Relaxed crystal structures

BiTi2NS2 (R-3m), relaxed in r2SCAN:
{"group": "R-3m", "cell": {"a": 3.278, "c": 32.704}, "sites": [["N", "3a", 0, 0, 0], ["Bi", "3b", 0, 0, 0.5], ["Ti", "6c", 0, 0, 0.2996], ["S", "6c", 0, 0, 0.4135]]}

BiTi2PS2 (R-3m), relaxed in r2SCAN:
{"group": "R-3m", "cell": {"a": 3.496, "c": 33.905}, "sites": [["P", "3a", 0, 0, 0], ["Bi", "3b", 0, 0, 0.5], ["Ti", "6c", 0, 0, 0.2923], ["S", "6c", 0, 0, 0.4166]]}

TlTi2SbS4 (R-3m), relaxed in r2SCAN:
{"group": "R-3m", "cell": {"a": 3.415, "c": 51.92}, "sites": [["Sb", "3a", 0, 0, 0], ["Tl", "3b", 0, 0, 0.5], ["Ti", "6c", 0, 0, 0.2527], ["S", "6c", 0, 0, 0.0529], ["S", "6c", 0, 0, 0.4412]]}

PbTiSe2 (R-3m), relaxed in r2SCAN:
{"group": "R-3m", "cell": {"a": 3.569, "c": 27.412}, "sites": [["Pb", "3a", 0, 0, 0], ["Ti", "3b", 0, 0, 0.5], ["Se", "6c", 0, 0, 0.1111]]}

PbTiS2 (R-3m), relaxed in PBEsol:
{"group": "R-3m", "cell": {"a": 3.374, "c": 25.927}, "sites": [["Pb", "3a", 0, 0, 0], ["Ti", "3b", 0, 0, 0.5], ["S", "6c", 0, 0, 0.1114]]}
